Relaxed crystal structures

BaMo2O7 (Pa-3), relaxed in r2SCAN:
{"group": "Pa-3", "cell": {"a": 10.39}, "sites": [["Ba", "4a", 0, 0, 0], ["Mo", "8c", 0.3955, 0.3955, 0.3955], ["O", "4b", 0.5, 0.5, 0.5], ["O", "24d", 0.2648, 0.9187, 0.4357]]}

CsAl2Br6F (Pa-3), relaxed in r2SCAN:
{"group": "Pa-3", "cell": {"a": 11.35}, "sites": [["Cs", "4a", 0, 0, 0], ["Al", "8c", 0.4092, 0.4092, 0.4092], ["F", "4b", 0.5, 0.5, 0.5], ["Br", "24d", 0.1926, 0.7925, 0.5365]]}

CsAl2I6F (Pa-3), relaxed in r2SCAN:
{"group": "Pa-3", "cell": {"a": 12.374}, "sites": [["Cs", "4a", 0, 0, 0], ["Al", "8c", 0.4165, 0.4165, 0.4165], ["F", "4b", 0.5, 0.5, 0.5], ["I", "24d", 0.1815, 0.794, 0.545]]}

CsAuSi2Br6 (Pa-3), relaxed in r2SCAN:
{"group": "Pa-3", "cell": {"a": 11.1}, "sites": [["Cs", "4a", 0, 0, 0], ["Si", "8c", 0.3778, 0.3778, 0.3778], ["Au", "4b", 0.5, 0.5, 0.5], ["Br", "24d", 0.2542, 0.7576, 0.4792]]}

CsAuGe2Cl6 (Pa-3), relaxed in r2SCAN:
{"group": "Pa-3", "cell": {"a": 10.737}, "sites": [["Cs", "4a", 0, 0, 0], ["Ge", "8c", 0.3712, 0.3712, 0.3712], ["Au", "4b", 0.5, 0.5, 0.5], ["Cl", "24d", 0.2621, 0.749, 0.4685]]}

CsAuSi2Cl6 (Pa-3), relaxed in r2SCAN:
{"group": "Pa-3", "cell": {"a": 10.65}, "sites": [["Cs", "4a", 0, 0, 0], ["Si", "8c", 0.3729, 0.3729, 0.3729], ["Au", "4b", 0.5, 0.5, 0.5], ["Cl", "24d", 0.2541, 0.7557, 0.4687]]}

CsAgGe2Cl6 (Pa-3), relaxed in r2SCAN:
{"group": "Pa-3", "cell": {"a": 10.691}, "sites": [["Cs", "4a", 0, 0, 0], ["Ge", "8c", 0.3665, 0.3665, 0.3665], ["Ag", "4b", 0.5, 0.5, 0.5], ["Cl", "24d", 0.2683, 0.741, 0.4632]]}

RbAuGe2Cl6 (Pa-3), relaxed in r2SCAN:
{"group": "Pa-3", "cell": {"a": 10.633}, "sites": [["Rb", "4a", 0, 0, 0], ["Ge", "8c", 0.3702, 0.3702, 0.3702], ["Au", "4b", 0.5, 0.5, 0.5], ["Cl", "24d", 0.2721, 0.7556, 0.4681]]}

NaAuGe2Cl6 (Pa-3), relaxed in r2SCAN:
{"group": "Pa-3", "cell": {"a": 10.447}, "sites": [["Na", "4a", 0, 0, 0], ["Ge", "8c", 0.3665, 0.3665, 0.3665], ["Au", "4b", 0.5, 0.5, 0.5], ["Cl", "24d", 0.3229, 0.807, 0.4396]]}

LiAuGe2Cl6 (Pa-3), relaxed in r2SCAN:
{"group": "Pa-3", "cell": {"a": 10.124}, "sites": [["Li", "4a", 0, 0, 0], ["Ge", "8c", 0.3621, 0.3621, 0.3621], ["Au", "4b", 0.5, 0.5, 0.5], ["Cl", "24d", 0.3427, 0.8167, 0.4249]]}

LiAgGe2Cl6 (Pa-3), relaxed in r2SCAN:
{"group": "Pa-3", "cell": {"a": 10.022}, "sites": [["Li", "4a", 0, 0, 0], ["Ge", "8c", 0.3546, 0.3546, 0.3546], ["Ag", "4b", 0.5, 0.5, 0.5], ["Cl", "24d", 0.3553, 0.8073, 0.4164]]}

NaAuSn2Cl6 (Pa-3), relaxed in r2SCAN:
{"group": "Pa-3", "cell": {"a": 10.611}, "sites": [["Na", "4a", 0, 0, 0], ["Sn", "8c", 0.3591, 0.3591, 0.3591], ["Au", "4b", 0.5, 0.5, 0.5], ["Cl", "24d", 0.3509, 0.8025, 0.4211]]}

LiAuGe2Cl6 (R-3), relaxed in r2SCAN:
{"group": "R-3", "cell": {"a": 6.229, "c": 29.444}, "sites": [["Li", "3a", 0, 0, 0], ["Au", "3b", 0, 0, 0.5], ["Ge", "6c", 0, 0, 0.4185], ["Cl", "18f", 0.3191, 0.0007, 0.3858]]}

LiAuGe2Cl6 (R-3), relaxed in r2SCAN:
{"group": "R-3", "cell": {"a": 9.545, "c": 10.606}, "sites": [["Li", "3a", 0, 0, 0], ["Au", "3b", 0, 0, 0.5], ["Ge", "6c", 0, 0, 0.2744], ["Cl", "18f", 0.057, 0.2225, 0.1688]]}

LiAuGe2Cl6 (P1), relaxed in r2SCAN:
{"group": "P1", "cell": {"a": 6.271, "b": 6.661, "c": 6.802, "alpha": 92.5, "beta": 96.12, "gamma": 95.37}, "sites": [["Li", "1a", 0.31, 0, 0.87], ["Au", "1a", 0.5073, 0.4943, 0.4779], ["Ge", "1a", 0.2592, 0.2716, 0.2569], ["Ge", "1a", 0.7364, 0.7174, 0.7145], ["Cl", "1a", 0.222, 0.3344, 0.9347], ["Cl", "1a", 0.9277, 0.2233, 0.3198], ["Cl", "1a", 0.3433, 0.9538, 0.2153], ["Cl", "1a", 0.778, 0.6553, 0.025], ["Cl", "1a", 0.0765, 0.7769, 0.6436], ["Cl", "1a", 0.6476, 0.0356, 0.7372]]}
